Relaxed structures: Im-3m V(111) on P-3m1 SrMg2N2(0001)

3 cells of V(111) on 4 of SrMg2N2(0001), with [11-2] along [11-20]; the film is strained by −1.2% and −1.2% in the plane and +2.1% along its normal. The learned potential PET-MAD placed the film on the substrate, for up to three pairs of terminations. DFT then relaxed up to 6 Å on each side of the interface, with the rest of the substrate held and the rest of the film rigid, and the same atoms of each slab alone.

The interface (Mg24N24Sr12V42), relaxed in r2SCAN+rVV10:
102
Lattice="7.2053 0 0 -3.6027 6.24 0 0 0 43.2" pbc="T T F"
Mg 1.801 1.041 6.625
Mg 5.403 1.041 6.625
Mg -0.001 4.161 6.625
Mg 3.602 4.161 6.625
N 0 2.079 7.209
N 3.602 2.079 7.209
N -1.802 5.199 7.209
N 1.801 5.199 7.209
Sr 0.009 0.006 8.979
Sr 3.612 0.006 8.979
Sr -1.792 3.126 8.979
Sr 1.81 3.126 8.979
N 1.803 1.04 10.77
N 5.406 1.04 10.77
N 0.002 4.16 10.77
N 3.605 4.16 10.77
Mg 0 2.08 11.319
Mg 3.603 2.08 11.319
Mg -1.801 5.2 11.319
Mg 1.801 5.2 11.319
Mg 1.801 1.04 12.973
Mg 5.404 1.04 12.973
Mg 0 4.16 12.973
Mg 3.603 4.16 12.973
N 0 2.08 13.535
N 3.603 2.08 13.535
N -1.801 5.2 13.535
N 1.801 5.2 13.535
Sr 0 0 15.313
Sr 3.603 0 15.313
Sr -1.801 3.12 15.313
Sr 1.801 3.12 15.313
N 1.801 1.04 17.092
N 5.404 1.04 17.092
N 0 4.16 17.092
N 3.603 4.16 17.092
Mg 0 2.08 17.653
Mg 3.603 2.08 17.653
Mg -1.801 5.2 17.653
Mg 1.801 5.2 17.653
Mg 1.802 1.04 19.269
Mg 5.388 1.1 19.326
Mg -0.043 4.117 19.326
Mg 3.663 4.145 19.326
N 0.017 2.072 19.863
N 3.587 2.071 19.863
N -1.801 5.219 19.864
N 1.802 5.201 19.879
Sr -0.019 0.122 21.52
Sr 1.917 3.079 21.519
Sr -0.093 6.164 21.52
Sr -1.799 3.123 22.25
N 1.802 1.043 23.036
N 5.565 0.968 23.596
N 3.46 4.064 23.596
N -0.012 4.34 23.596
Mg 1.804 5.204 23.899
Mg 3.513 1.206 24.277
Mg 0.811 2.446 24.278
Mg -2.515 5.724 24.278
V 6.071 1.047 25.437
V 3.276 3.589 25.438
V -0.331 4.739 25.437
V -1.798 3.126 26.522
V 1.806 1.047 26.562
V 1.806 5.205 26.632
V 4.185 1.065 27.184
V 0.6 3.098 27.186
V -2.969 5.219 27.185
V 6.588 1.051 28.114
V 3.023 3.141 28.115
V -0.592 5.184 28.115
V 1.8 1.04 28.969
V -1.801 3.12 29.013
V 1.801 5.2 29.039
V 4.204 1.048 29.864
V 0.585 3.114 29.863
V -2.994 5.192 29.861
V 6.596 1.033 30.77
V 3 3.11 30.77
V -0.611 5.186 30.769
V 1.788 1.022 31.613
V 5.391 3.102 31.613
V 1.788 5.182 31.613
V 4.19 1.023 32.471
V 0.588 3.103 32.471
V 4.19 5.183 32.471
V 6.593 1.023 33.353
V 2.99 3.103 33.353
V -0.612 5.183 33.353
V 1.791 1.024 34.24
V 5.394 3.104 34.24
V 1.791 5.184 34.24
V 4.193 1.022 35.195
V 0.59 3.102 35.195
V 4.193 5.182 35.195
V 6.598 1.022 35.795
V 2.995 3.102 35.795
V -0.607 5.182 35.795
V 1.789 1.024 36.595
V 5.392 3.104 36.595
V 1.789 5.184 36.595

The strained slab of Im-3m V(111) alone (V42), relaxed in r2SCAN+rVV10:
42
Lattice="7.2053 0 0 -3.6027 6.24 0 0 0 24" pbc="T T F"
V -0.591 1.062 6.595
V 3.009 3.14 6.595
V -0.59 5.219 6.595
V 1.81 1.06 7.343
V -1.793 3.14 7.343
V 1.81 5.221 7.343
V 4.212 1.061 8.01
V 0.609 3.141 8.009
V -2.993 5.221 8.01
V -0.591 1.062 8.97
V 3.011 3.142 8.97
V -0.591 5.222 8.97
V 1.809 1.06 9.804
V -1.794 3.14 9.804
V 1.809 5.22 9.804
V 4.21 1.06 10.685
V 0.608 3.14 10.685
V -2.995 5.221 10.685
V -0.596 1.057 11.605
V 3.006 3.136 11.604
V -0.596 5.216 11.605
V 1.804 1.055 12.43
V -1.798 3.135 12.43
V 1.804 5.215 12.43
V 4.207 1.056 13.288
V 0.604 3.136 13.288
V -2.999 5.216 13.288
V -0.596 1.056 14.17
V 3.007 3.136 14.17
V -0.596 5.216 14.17
V 1.808 1.057 15.057
V -1.795 3.137 15.057
V 1.808 5.217 15.057
V 4.209 1.055 16.011
V 0.607 3.135 16.011
V -2.996 5.215 16.011
V -0.591 1.055 16.611
V 3.011 3.135 16.611
V -0.591 5.215 16.611
V 1.805 1.057 17.412
V -1.798 3.137 17.412
V 1.805 5.217 17.412
